Relaxed structures from a DFT study of a neutral P atom on As's site in clean GaAs(111)B-2×2

They can include metastable forms and reference structures, such as a clean host or a free molecule. Learned potentials proposed many of the starting structures, and made any amorphous part.

A slab (As71Ga60H18P), relaxed in r2SCAN+rVV10 with the first 45 atoms held:
150
Lattice="13.834 0 0 6.917 11.9806 0 0 0 32.5" pbc="T T F"
H 12.394 0.087 6
H 0.795 1.204 6
H 7.562 2.704 6
H 5.477 4.08 6
H 7.712 5.197 6
H 14.479 6.697 6
H 12.394 8.073 6
H 14.628 9.191 6
H 7.562 10.691 6
As 0 0 6.51
As 6.917 3.994 6.51
As 13.834 7.987 6.51
H 6.917 0 7.4
H 3.458 1.997 7.4
H 10.375 1.997 7.4
H 13.834 3.994 7.4
H 3.459 5.99 7.4
H 10.376 5.99 7.4
H 6.917 7.987 7.4
H 10.376 9.984 7.4
H 17.293 9.984 7.4
Ga 0 0 8.97
Ga 6.917 0 8.97
Ga 3.458 1.997 8.97
Ga 10.375 1.997 8.97
Ga 6.917 3.994 8.97
Ga 13.834 3.994 8.97
Ga 3.459 5.99 8.97
Ga 10.376 5.99 8.97
Ga 6.917 7.987 8.97
Ga 13.834 7.987 8.97
Ga 10.376 9.984 8.97
Ga 17.293 9.984 8.97
As 2.306 0 9.785
As 9.223 0 9.785
As 5.764 1.997 9.785
As 12.681 1.997 9.785
As 2.306 3.994 9.785
As 9.223 3.994 9.785
As 5.764 5.99 9.785
As 12.681 5.99 9.785
As 9.223 7.987 9.785
As 16.14 7.987 9.785
As 5.764 9.984 9.785
As 12.681 9.984 9.785
Ga 2.281 0 12.242
Ga 9.214 0 12.204
Ga 5.781 2.012 12.23
Ga 12.698 1.982 12.23
Ga 9.198 3.994 12.242
Ga 16.131 3.994 12.204
Ga 5.781 5.976 12.23
Ga 12.699 6.006 12.23
Ga 9.214 7.988 12.204
Ga 16.115 7.987 12.242
Ga 5.782 9.999 12.23
Ga 12.699 9.97 12.23
As 4.615 0 13.017
As 11.521 0 13.011
As 4.603 3.994 13.011
As 11.532 3.994 13.016
As 4.615 7.987 13.017
As 11.521 7.988 13.011
As 8.073 1.987 13.068
As 14.99 2.006 13.068
As 8.073 6.001 13.067
As 14.99 5.98 13.069
As 8.073 9.974 13.069
As 14.991 9.994 13.068
Ga 11.53 -0.001 15.431
Ga 4.61 3.994 15.431
Ga 11.53 7.989 15.431
Ga 4.621 0 15.483
Ga 8.066 1.989 15.517
Ga 14.982 2.004 15.516
Ga 11.538 3.994 15.482
Ga 8.065 5.999 15.516
Ga 14.983 5.983 15.518
Ga 4.621 7.988 15.484
Ga 8.066 9.977 15.518
Ga 14.984 9.992 15.516
As 13.808 0 16.29
As 3.474 2.014 16.277
As 10.393 1.977 16.277
As 6.89 3.994 16.285
As 3.475 5.972 16.28
As 10.392 6.01 16.275
As 13.809 7.988 16.286
As 10.392 9.965 16.28
As 17.309 10.002 16.281
As 6.913 -0.001 16.364
As 13.83 3.993 16.364
As 6.913 7.987 16.365
Ga 13.775 0.001 18.73
Ga 10.41 1.946 18.717
Ga 3.489 2.044 18.718
Ga 6.856 3.994 18.722
Ga 3.492 5.943 18.722
Ga 10.409 6.041 18.716
Ga 13.777 7.989 18.724
Ga 10.407 9.936 18.722
Ga 17.324 10.033 18.723
Ga 6.915 0 18.834
Ga 13.832 3.993 18.834
Ga 6.915 7.987 18.836
As 2.306 -0.001 19.317
As 9.224 3.993 19.298
As 16.142 7.988 19.317
As 9.236 0.002 19.644
As 5.757 2.007 19.643
As 2.32 3.993 19.638
As 12.677 6.002 19.643
As 9.237 7.985 19.642
As 12.676 9.973 19.648
As 12.674 1.988 19.654
As 5.76 5.979 19.652
As 19.593 9.994 19.651
Ga 2.307 -0.001 21.683
Ga 9.229 3.986 21.658
Ga 16.142 7.987 21.683
Ga 9.412 0.002 22.134
Ga 12.585 1.835 22.142
Ga 5.674 2.159 22.125
Ga 2.494 3.993 22.125
Ga 5.671 5.825 22.139
Ga 12.587 6.15 22.125
Ga 9.413 7.985 22.131
Ga 12.588 9.822 22.133
Ga 19.506 10.144 22.136
As 4.526 0.001 22.689
As 1.197 1.921 22.69
As 8.115 2.08 22.684
As 11.435 3.998 22.687
As 8.123 5.899 22.684
As 15.03 6.065 22.686
As 18.359 7.985 22.695
As 15.031 9.909 22.69
As 8.116 10.058 22.692
As 4.611 3.988 23.307
As 11.532 7.984 23.306
As 18.446 11.978 23.313
P 8.509 5.231 24.888
As 3.744 0.001 25.007
As 1.593 1.242 25.007
As 8.437 2.869 24.988
As 10.59 4.112 24.99
As 15.419 6.743 25.004
As 17.571 7.983 25.011
As 15.421 9.226 25.007
As 8.511 10.739 25.009

A slab (As71Ga60H18P), relaxed in r2SCAN+rVV10 with the first 45 atoms held:
150
Lattice="13.834 0 0 6.917 11.9806 0 0 0 32.5" pbc="T T F"
H 12.394 0.087 6
H 0.795 1.204 6
H 7.562 2.704 6
H 5.477 4.08 6
H 7.712 5.197 6
H 14.479 6.697 6
H 12.394 8.073 6
H 14.628 9.191 6
H 7.562 10.691 6
As 0 0 6.51
As 6.917 3.994 6.51
As 13.834 7.987 6.51
H 6.917 0 7.4
H 3.458 1.997 7.4
H 10.375 1.997 7.4
H 13.834 3.994 7.4
H 3.459 5.99 7.4
H 10.376 5.99 7.4
H 6.917 7.987 7.4
H 10.376 9.984 7.4
H 17.293 9.984 7.4
Ga 0 0 8.97
Ga 6.917 0 8.97
Ga 3.458 1.997 8.97
Ga 10.375 1.997 8.97
Ga 6.917 3.994 8.97
Ga 13.834 3.994 8.97
Ga 3.459 5.99 8.97
Ga 10.376 5.99 8.97
Ga 6.917 7.987 8.97
Ga 13.834 7.987 8.97
Ga 10.376 9.984 8.97
Ga 17.293 9.984 8.97
As 2.306 0 9.785
As 9.223 0 9.785
As 5.764 1.997 9.785
As 12.681 1.997 9.785
As 2.306 3.994 9.785
As 9.223 3.994 9.785
As 5.764 5.99 9.785
As 12.681 5.99 9.785
As 9.223 7.987 9.785
As 16.14 7.987 9.785
As 5.764 9.984 9.785
As 12.681 9.984 9.785
Ga 2.282 0 12.242
Ga 9.215 0 12.204
Ga 5.781 2.012 12.231
Ga 12.699 1.982 12.23
Ga 9.198 3.993 12.242
Ga 16.131 3.994 12.204
Ga 5.781 5.976 12.23
Ga 12.699 6.006 12.231
Ga 9.215 7.988 12.204
Ga 16.115 7.987 12.242
Ga 5.781 10 12.231
Ga 12.699 9.97 12.23
As 4.615 0 13.017
As 11.52 0.001 13.014
As 4.603 3.994 13.011
As 11.533 3.993 13.016
As 4.615 7.987 13.016
As 11.521 7.988 13.011
As 8.073 1.986 13.068
As 14.99 2.006 13.068
As 8.073 6 13.066
As 14.99 5.98 13.069
As 8.073 9.975 13.068
As 14.99 9.994 13.068
Ga 11.528 0.001 15.435
Ga 4.61 3.993 15.432
Ga 11.53 7.989 15.432
Ga 8.066 1.988 15.516
Ga 14.982 2.004 15.516
Ga 11.539 3.993 15.482
Ga 8.066 5.998 15.513
Ga 14.984 5.983 15.518
Ga 4.62 7.988 15.482
Ga 8.066 9.978 15.516
Ga 14.984 9.992 15.516
Ga 11.538 11.979 15.484
As 13.808 0 16.29
As 3.474 2.013 16.279
As 10.391 1.98 16.283
As 6.891 3.993 16.281
As 3.476 5.972 16.282
As 10.393 6.008 16.272
As 13.81 7.987 16.288
As 10.391 9.964 16.282
As 17.309 10.002 16.281
As 6.913 -0.001 16.364
As 13.83 3.993 16.364
As 6.912 7.988 16.358
Ga 13.775 0 18.729
Ga 3.489 2.042 18.72
Ga 10.406 1.952 18.726
Ga 6.857 3.994 18.717
Ga 3.493 5.943 18.725
Ga 10.408 6.039 18.711
Ga 13.778 7.987 18.726
Ga 10.407 9.934 18.725
Ga 17.325 10.032 18.723
Ga 6.913 -0.001 18.834
Ga 13.833 3.994 18.834
Ga 6.914 7.988 18.825
As 9.22 3.999 19.31
As 16.143 7.987 19.319
As 9.223 11.978 19.319
As 9.235 0.001 19.641
As 5.758 2.007 19.644
As 2.322 3.992 19.64
As 5.766 5.98 19.644
As 12.676 6.001 19.644
As 9.233 7.981 19.633
As 19.593 9.993 19.65
As 12.675 1.988 19.652
As 12.676 9.971 19.65
Ga 9.199 4.037 21.674
Ga 16.155 7.983 21.685
Ga 9.221 11.967 21.685
Ga 9.409 0.006 22.129
Ga 12.583 1.84 22.137
Ga 5.671 2.157 22.128
Ga 2.51 3.997 22.128
Ga 5.743 5.827 22.128
Ga 12.59 6.152 22.127
Ga 9.376 7.924 22.121
Ga 12.576 9.81 22.135
Ga 19.507 10.144 22.136
P 8.124 5.899 22.649
As 1.202 1.919 22.69
As 8.112 2.094 22.678
As 11.424 4.007 22.681
As 15.036 6.064 22.689
As 18.38 7.974 22.689
As 15.031 9.903 22.69
As 8.115 10.034 22.686
As 11.441 11.976 22.692
As 11.527 0 23.308
As 4.637 4.006 23.299
As 11.503 7.97 23.298
As 8.454 5.325 24.89
As 1.584 1.225 25.007
As 8.458 2.836 24.983
As 10.608 4.078 24.985
As 15.433 6.741 25.007
As 17.587 7.977 25.005
As 15.44 9.225 25.007
As 8.507 10.722 25.003
As 10.654 11.969 25.009

A slab (As71Ga60H18P), relaxed in r2SCAN+rVV10 with the first 45 atoms held:
150
Lattice="13.834 0 0 6.917 11.9806 0 0 0 32.5" pbc="T T F"
H 12.394 0.087 6
H 0.795 1.204 6
H 7.562 2.704 6
H 5.477 4.08 6
H 7.712 5.197 6
H 14.479 6.697 6
H 12.394 8.073 6
H 14.628 9.191 6
H 7.562 10.691 6
As 0 0 6.51
As 6.917 3.994 6.51
As 13.834 7.987 6.51
H 6.917 0 7.4
H 3.458 1.997 7.4
H 10.375 1.997 7.4
H 13.834 3.994 7.4
H 3.459 5.99 7.4
H 10.376 5.99 7.4
H 6.917 7.987 7.4
H 10.376 9.984 7.4
H 17.293 9.984 7.4
Ga 0 0 8.97
Ga 6.917 0 8.97
Ga 3.458 1.997 8.97
Ga 10.375 1.997 8.97
Ga 6.917 3.994 8.97
Ga 13.834 3.994 8.97
Ga 3.459 5.99 8.97
Ga 10.376 5.99 8.97
Ga 6.917 7.987 8.97
Ga 13.834 7.987 8.97
Ga 10.376 9.984 8.97
Ga 17.293 9.984 8.97
As 2.306 0 9.785
As 9.223 0 9.785
As 5.764 1.997 9.785
As 12.681 1.997 9.785
As 2.306 3.994 9.785
As 9.223 3.994 9.785
As 5.764 5.99 9.785
As 12.681 5.99 9.785
As 9.223 7.987 9.785
As 16.14 7.987 9.785
As 5.764 9.984 9.785
As 12.681 9.984 9.785
Ga 2.281 0 12.242
Ga 9.214 0 12.204
Ga 5.782 2.012 12.23
Ga 12.698 1.982 12.23
Ga 9.198 3.994 12.242
Ga 16.131 3.994 12.204
Ga 5.782 5.976 12.23
Ga 12.698 6.006 12.23
Ga 9.214 7.988 12.204
Ga 16.115 7.987 12.242
Ga 5.781 10 12.23
Ga 12.699 9.969 12.23
As 4.615 0 13.016
As 11.521 0 13.013
As 4.604 3.994 13.011
As 11.532 3.994 13.016
As 4.615 7.988 13.016
As 11.521 7.987 13.013
As 8.073 1.987 13.068
As 14.99 2.006 13.068
As 8.073 6 13.068
As 14.989 5.981 13.068
As 8.073 9.974 13.068
As 14.99 9.993 13.068
Ga 11.529 0 15.434
Ga 4.612 3.994 15.431
Ga 11.529 7.987 15.434
Ga 4.621 0 15.482
Ga 8.066 1.989 15.516
Ga 14.982 2.004 15.516
Ga 11.538 3.994 15.483
Ga 8.067 5.998 15.516
Ga 14.982 5.983 15.516
Ga 4.621 7.988 15.482
Ga 8.066 9.977 15.517
Ga 14.983 9.991 15.517
As 13.809 0 16.289
As 3.475 2.014 16.276
As 10.392 1.979 16.28
As 6.892 3.993 16.285
As 3.474 5.973 16.276
As 10.392 6.008 16.28
As 13.809 7.987 16.289
As 10.392 9.966 16.28
As 17.309 10.002 16.28
As 6.913 0 16.363
As 13.83 3.993 16.363
As 6.913 7.987 16.363
Ga 13.776 0 18.728
Ga 3.491 2.045 18.716
Ga 10.408 1.951 18.722
Ga 6.858 3.994 18.722
Ga 3.491 5.943 18.716
Ga 10.408 6.037 18.722
Ga 13.776 7.988 18.728
Ga 10.407 9.937 18.722
Ga 17.324 10.031 18.722
Ga 6.914 0.001 18.832
Ga 13.832 3.994 18.832
Ga 6.914 7.987 18.832
As 2.307 0.002 19.318
As 9.222 3.994 19.318
As 16.141 7.986 19.318
As 9.236 0.001 19.638
As 5.758 2.007 19.644
As 12.677 1.987 19.649
As 2.321 3.994 19.634
As 5.758 5.979 19.644
As 12.677 6 19.648
As 9.236 7.986 19.638
As 12.676 9.975 19.649
As 19.593 9.993 19.648
Ga 2.309 0.005 21.684
Ga 9.219 3.994 21.684
Ga 16.143 7.984 21.684
Ga 9.404 0.005 22.126
Ga 12.595 1.839 22.133
Ga 5.654 2.189 22.127
Ga 2.528 3.994 22.12
Ga 5.653 5.799 22.127
Ga 12.596 6.149 22.133
Ga 9.404 7.982 22.126
Ga 12.586 9.83 22.133
Ga 19.505 10.138 22.133
As 4.526 0.017 22.696
As 1.21 1.932 22.693
As 8.099 2.079 22.693
As 11.439 3.994 22.692
As 8.099 5.909 22.693
As 15.045 6.056 22.692
As 18.36 7.97 22.695
As 15.032 9.907 22.689
As 8.116 10.061 22.689
P 4.61 3.993 23.172
As 11.527 -0.001 23.302
As 11.527 7.986 23.302
As 3.74 0.001 25.012
As 1.59 1.243 25.01
As 8.503 2.753 25.011
As 10.654 3.994 25.009
As 8.503 5.235 25.01
As 15.425 6.743 25.01
As 17.574 7.984 25.012
As 15.424 9.227 25.007
As 8.506 10.74 25.007

A slab (As71Ga60H18P), relaxed in r2SCAN+rVV10 with the first 45 atoms held:
150
Lattice="13.834 0 0 6.917 11.9806 0 0 0 32.5" pbc="T T F"
H 12.394 0.087 6
H 0.795 1.204 6
H 7.562 2.704 6
H 5.477 4.08 6
H 7.712 5.197 6
H 14.479 6.697 6
H 12.394 8.073 6
H 14.628 9.191 6
H 7.562 10.691 6
As 0 0 6.51
As 6.917 3.994 6.51
As 13.834 7.987 6.51
H 6.917 0 7.4
H 3.458 1.997 7.4
H 10.375 1.997 7.4
H 13.834 3.994 7.4
H 3.459 5.99 7.4
H 10.376 5.99 7.4
H 6.917 7.987 7.4
H 10.376 9.984 7.4
H 17.293 9.984 7.4
Ga 0 0 8.97
Ga 6.917 0 8.97
Ga 3.458 1.997 8.97
Ga 10.375 1.997 8.97
Ga 6.917 3.994 8.97
Ga 13.834 3.994 8.97
Ga 3.459 5.99 8.97
Ga 10.376 5.99 8.97
Ga 6.917 7.987 8.97
Ga 13.834 7.987 8.97
Ga 10.376 9.984 8.97
Ga 17.293 9.984 8.97
As 2.306 0 9.785
As 9.223 0 9.785
As 5.764 1.997 9.785
As 12.681 1.997 9.785
As 2.306 3.994 9.785
As 9.223 3.994 9.785
As 5.764 5.99 9.785
As 12.681 5.99 9.785
As 9.223 7.987 9.785
As 16.14 7.987 9.785
As 5.764 9.984 9.785
As 12.681 9.984 9.785
Ga 2.281 0 12.242
Ga 9.214 0 12.204
Ga 5.781 2.012 12.23
Ga 12.699 1.982 12.23
Ga 9.198 3.994 12.241
Ga 16.135 3.994 12.205
Ga 5.781 5.976 12.23
Ga 12.698 6.006 12.23
Ga 9.214 7.988 12.204
Ga 16.115 7.987 12.242
Ga 5.779 10.002 12.231
Ga 12.697 9.966 12.231
As 4.615 -0.001 13.014
As 11.518 0.004 13.018
As 4.608 3.994 13.018
As 11.532 3.994 13.013
As 4.615 7.988 13.014
As 11.518 7.984 13.018
As 8.073 1.987 13.065
As 14.991 2.007 13.066
As 8.073 6 13.065
As 14.991 5.98 13.066
As 8.072 9.974 13.066
As 14.989 9.993 13.066
Ga 11.525 0.007 15.442
Ga 4.62 3.994 15.442
Ga 11.525 7.981 15.442
Ga 4.622 -0.001 15.48
Ga 8.066 1.99 15.512
Ga 14.983 2.006 15.514
Ga 11.537 3.994 15.478
Ga 8.066 5.997 15.512
Ga 14.983 5.981 15.514
Ga 4.622 7.989 15.48
Ga 8.064 9.976 15.514
Ga 14.981 9.992 15.514
As 13.809 0.001 16.284
As 3.476 2.014 16.275
As 10.386 1.989 16.288
As 6.903 3.993 16.297
As 3.476 5.973 16.275
As 10.386 5.998 16.287
As 13.809 7.985 16.284
As 10.39 9.965 16.275
As 17.307 10.002 16.275
As 6.913 0 16.361
As 13.829 3.993 16.361
As 6.913 7.986 16.361
Ga 13.769 0.007 18.721
Ga 3.5 2.046 18.715
Ga 10.373 2.009 18.732
Ga 6.927 3.994 18.738
Ga 3.5 5.941 18.715
Ga 10.374 5.979 18.732
Ga 13.769 7.98 18.721
Ga 10.405 9.928 18.715
Ga 17.322 10.04 18.715
Ga 13.833 3.994 18.831
Ga 6.914 7.989 18.831
Ga 13.831 11.979 18.831
As 2.306 0 19.31
P 9.224 3.994 19.329
As 16.14 7.987 19.309
As 9.237 0.018 19.627
As 5.774 2.017 19.637
As 12.66 1.994 19.637
As 2.323 3.993 19.633
As 5.774 5.97 19.637
As 12.66 5.992 19.637
As 9.237 7.969 19.627
As 12.674 9.97 19.643
As 19.591 9.997 19.643
Ga 9.224 3.995 21.625
Ga 2.306 0.001 21.676
Ga 16.14 7.988 21.675
Ga 9.411 0 22.112
Ga 12.588 1.835 22.119
Ga 5.671 2.159 22.119
Ga 2.496 3.994 22.12
Ga 5.67 5.829 22.119
Ga 12.588 6.153 22.119
Ga 9.411 7.988 22.111
Ga 12.586 9.82 22.127
Ga 19.504 10.148 22.127
As 4.525 0.001 22.683
As 1.196 1.923 22.681
As 8.118 2.077 22.654
As 11.436 3.994 22.657
As 8.117 5.911 22.654
As 15.031 6.066 22.68
As 18.359 7.987 22.683
As 15.031 9.91 22.68
As 8.115 10.059 22.68
As 11.525 0.003 23.297
As 4.615 3.993 23.297
As 11.525 7.983 23.297
As 3.74 0.003 24.999
As 1.587 1.242 24.998
As 8.506 2.753 24.968
As 10.656 3.994 24.971
As 8.507 5.236 24.969
As 15.42 6.747 24.997
As 17.574 7.985 24.999
As 15.425 9.231 24.997
As 8.508 10.738 24.997

A slab (As71Ga60H18P), relaxed in r2SCAN+rVV10 with the first 45 atoms held:
150
Lattice="13.834 0 0 6.917 11.9806 0 0 0 32.5" pbc="T T F"
H 12.394 0.087 6
H 0.795 1.204 6
H 7.562 2.704 6
H 5.477 4.08 6
H 7.712 5.197 6
H 14.479 6.697 6
H 12.394 8.073 6
H 14.628 9.191 6
H 7.562 10.691 6
As 0 0 6.51
As 6.917 3.994 6.51
As 13.834 7.987 6.51
H 6.917 0 7.4
H 3.458 1.997 7.4
H 10.375 1.997 7.4
H 13.834 3.994 7.4
H 3.459 5.99 7.4
H 10.376 5.99 7.4
H 6.917 7.987 7.4
H 10.376 9.984 7.4
H 17.293 9.984 7.4
Ga 0 0 8.97
Ga 6.917 0 8.97
Ga 3.458 1.997 8.97
Ga 10.375 1.997 8.97
Ga 6.917 3.994 8.97
Ga 13.834 3.994 8.97
Ga 3.459 5.99 8.97
Ga 10.376 5.99 8.97
Ga 6.917 7.987 8.97
Ga 13.834 7.987 8.97
Ga 10.376 9.984 8.97
Ga 17.293 9.984 8.97
As 2.306 0 9.785
As 9.223 0 9.785
As 5.764 1.997 9.785
As 12.681 1.997 9.785
As 2.306 3.994 9.785
As 9.223 3.994 9.785
As 5.764 5.99 9.785
As 12.681 5.99 9.785
As 9.223 7.987 9.785
As 16.14 7.987 9.785
As 5.764 9.984 9.785
As 12.681 9.984 9.785
Ga 9.213 0.003 12.205
Ga 5.781 2.012 12.23
Ga 12.698 1.983 12.23
Ga 9.198 3.994 12.242
Ga 16.131 3.994 12.204
Ga 5.782 5.976 12.229
Ga 12.701 6.006 12.231
Ga 9.214 7.988 12.204
Ga 16.115 7.987 12.242
Ga 5.782 9.999 12.23
Ga 12.699 9.969 12.23
Ga 9.197 11.978 12.243
As 4.615 -0.001 13.015
As 11.52 0.001 13.01
As 4.604 3.994 13.01
As 11.533 3.994 13.015
As 4.615 7.987 13.014
As 11.521 7.987 13.01
As 8.071 1.99 13.073
As 14.99 2.006 13.067
As 8.073 6 13.066
As 14.993 5.98 13.073
As 8.071 9.971 13.073
As 14.99 9.994 13.066
Ga 11.528 0 15.43
Ga 4.613 3.995 15.429
Ga 11.529 7.986 15.43
Ga 4.62 0 15.48
Ga 8.063 1.994 15.524
Ga 14.983 2.003 15.514
Ga 11.538 3.995 15.48
Ga 8.064 5.998 15.513
Ga 14.989 5.983 15.523
Ga 4.622 7.986 15.479
Ga 8.063 9.972 15.524
Ga 14.984 9.992 15.514
As 13.807 -0.001 16.287
As 3.475 2.015 16.274
As 10.392 1.98 16.276
As 6.887 4.001 16.295
As 3.483 5.972 16.287
As 10.391 6.009 16.276
As 13.809 7.988 16.285
As 10.392 9.965 16.278
As 17.31 10.001 16.276
As 6.912 0 16.36
As 13.83 3.993 16.36
As 6.908 7.979 16.371
Ga 3.49 2.044 18.714
Ga 10.402 1.955 18.716
Ga 6.832 4.042 18.738
Ga 3.546 5.944 18.732
Ga 10.408 6.038 18.717
Ga 13.783 7.985 18.722
Ga 10.401 9.931 18.718
Ga 17.325 10.032 18.717
Ga 20.691 11.972 18.724
Ga 6.913 0.008 18.829
Ga 13.839 3.996 18.829
Ga 6.885 7.935 18.845
As 2.306 -0.001 19.312
As 9.209 4.001 19.305
As 16.154 7.979 19.305
As 9.236 0.001 19.634
As 5.759 2.023 19.637
As 12.675 1.987 19.645
As 2.334 4.002 19.627
P 5.757 5.977 19.617
As 12.677 6.001 19.644
As 9.221 7.978 19.631
As 5.759 9.976 19.642
As 12.676 9.973 19.645
Ga 2.307 0.002 21.678
Ga 9.229 3.994 21.669
Ga 16.138 7.993 21.669
Ga 5.673 5.834 22.026
Ga 9.413 0.001 22.121
Ga 12.588 1.837 22.131
Ga 5.671 2.162 22.118
Ga 2.497 3.995 22.111
Ga 12.588 6.154 22.128
Ga 9.412 7.988 22.116
Ga 12.588 9.824 22.131
Ga 19.505 10.147 22.123
As 8.106 5.918 22.649
As 4.526 0.004 22.685
As 1.2 1.926 22.683
As 8.114 2.074 22.675
As 11.44 3.997 22.69
As 15.033 6.066 22.674
As 18.365 7.981 22.652
As 15.035 9.909 22.687
As 8.115 10.06 22.683
As 4.629 4.025 23.26
As 11.525 7.988 23.301
As 18.446 11.979 23.301
As 3.741 0.003 25.003
As 1.591 1.245 25
As 8.487 2.762 24.992
As 10.628 4.019 25
As 8.465 5.244 24.974
As 15.441 6.734 24.991
As 17.601 7.956 24.976
As 15.459 9.217 24.998
As 8.508 10.742 25.001

A slab (As71Ga60H18P), relaxed in r2SCAN+rVV10 with the first 45 atoms held:
150
Lattice="13.834 0 0 6.917 11.9806 0 0 0 32.5" pbc="T T F"
H 12.394 0.087 6
H 0.795 1.204 6
H 7.562 2.704 6
H 5.477 4.08 6
H 7.712 5.197 6
H 14.479 6.697 6
H 12.394 8.073 6
H 14.628 9.191 6
H 7.562 10.691 6
As 0 0 6.51
As 6.917 3.994 6.51
As 13.834 7.987 6.51
H 6.917 0 7.4
H 3.458 1.997 7.4
H 10.375 1.997 7.4
H 13.834 3.994 7.4
H 3.459 5.99 7.4
H 10.376 5.99 7.4
H 6.917 7.987 7.4
H 10.376 9.984 7.4
H 17.293 9.984 7.4
Ga 0 0 8.97
Ga 6.917 0 8.97
Ga 3.458 1.997 8.97
Ga 10.375 1.997 8.97
Ga 6.917 3.994 8.97
Ga 13.834 3.994 8.97
Ga 3.459 5.99 8.97
Ga 10.376 5.99 8.97
Ga 6.917 7.987 8.97
Ga 13.834 7.987 8.97
Ga 10.376 9.984 8.97
Ga 17.293 9.984 8.97
As 2.306 0 9.785
As 9.223 0 9.785
As 5.764 1.997 9.785
As 12.681 1.997 9.785
As 2.306 3.994 9.785
As 9.223 3.994 9.785
As 5.764 5.99 9.785
As 12.681 5.99 9.785
As 9.223 7.987 9.785
As 16.14 7.987 9.785
As 5.764 9.984 9.785
As 12.681 9.984 9.785
Ga 2.282 -0.001 12.241
Ga 9.211 0.006 12.207
Ga 5.782 2.014 12.228
Ga 12.699 1.984 12.229
Ga 2.305 3.994 12.208
Ga 9.196 3.994 12.24
Ga 5.782 5.974 12.228
Ga 12.699 6.004 12.229
Ga 9.211 7.982 12.207
Ga 16.116 7.989 12.241
Ga 5.78 9.999 12.229
Ga 12.697 9.97 12.229
As 4.616 0.001 13.014
As 11.519 0.002 13.008
As 4.613 3.994 13.024
As 11.531 3.994 13.014
As 4.616 7.986 13.013
As 11.519 7.986 13.008
As 1.158 2.007 13.064
As 8.068 1.995 13.077
As 8.068 5.992 13.077
As 14.992 5.98 13.064
As 8.072 9.972 13.064
As 14.989 9.995 13.064
Ga 11.521 0.008 15.427
Ga 4.674 3.994 15.45
Ga 11.521 7.98 15.427
Ga 4.621 0 15.479
Ga 1.158 2.008 15.51
Ga 8.035 2.042 15.53
Ga 11.538 3.994 15.479
Ga 8.035 5.946 15.53
Ga 14.992 5.98 15.511
Ga 4.621 7.988 15.479
Ga 8.063 9.966 15.511
Ga 14.981 10.002 15.511
As 13.808 0 16.278
As 3.49 2.023 16.27
As 10.376 1.988 16.271
P 6.894 3.993 16.279
As 3.49 5.964 16.27
As 10.376 6 16.271
As 13.808 7.987 16.278
As 10.391 9.964 16.272
As 17.308 10.004 16.272
As 6.912 0.017 16.356
As 13.831 3.993 16.357
As 6.912 7.969 16.356
Ga 6.861 3.994 18.649
Ga 13.775 0 18.715
Ga 3.491 2.043 18.709
Ga 10.408 1.951 18.71
Ga 3.491 5.945 18.709
Ga 10.408 6.037 18.71
Ga 13.775 7.988 18.715
Ga 10.407 9.936 18.713
Ga 17.324 10.033 18.713
Ga 6.912 0.001 18.823
Ga 13.832 3.994 18.826
Ga 6.912 7.986 18.823
As 2.306 0 19.304
As 9.216 3.994 19.292
As 16.14 7.987 19.304
As 9.236 0.001 19.627
As 5.765 2.019 19.618
As 12.675 1.986 19.638
As 2.321 3.994 19.626
As 5.765 5.968 19.618
As 12.676 6.001 19.637
As 9.236 7.986 19.627
As 12.676 9.973 19.638
As 19.593 9.994 19.638
Ga 2.304 0.002 21.669
Ga 9.212 3.995 21.659
Ga 16.138 7.987 21.669
Ga 9.411 -0.001 22.113
Ga 12.585 1.835 22.121
Ga 5.674 2.166 22.105
Ga 2.494 3.994 22.112
Ga 5.672 5.822 22.105
Ga 12.586 6.152 22.121
Ga 9.411 7.989 22.113
Ga 12.587 9.822 22.123
Ga 19.506 10.146 22.122
As 4.527 0.005 22.668
As 1.195 1.924 22.676
As 8.113 2.071 22.671
As 11.433 3.994 22.668
As 8.112 5.917 22.671
As 15.03 6.064 22.675
As 18.361 7.982 22.668
As 15.032 9.908 22.679
As 8.116 10.06 22.678
As 11.527 -0.001 23.296
As 4.613 3.993 23.289
As 11.526 7.987 23.296
As 3.748 0.01 24.988
As 1.594 1.245 24.992
As 8.5 2.752 24.988
As 10.651 3.994 24.986
As 8.5 5.235 24.988
As 15.428 6.741 24.993
As 17.582 7.976 24.988
As 15.435 9.224 24.994
As 8.517 10.742 24.995
